Relaxed crystal structures

Zr4CN (Imma), relaxed in PBEsol:
{"group": "Imma", "cell": {"a": 6.526, "b": 6.531, "c": 9.223}, "sites": [["Zr", "8h", 0, 0.0129, 0.2452], ["Zr", "8i", 0.242, 0.25, 0.0054], ["C", "4a", 0, 0, 0], ["N", "4c", 0.25, 0.25, 0.25]]}
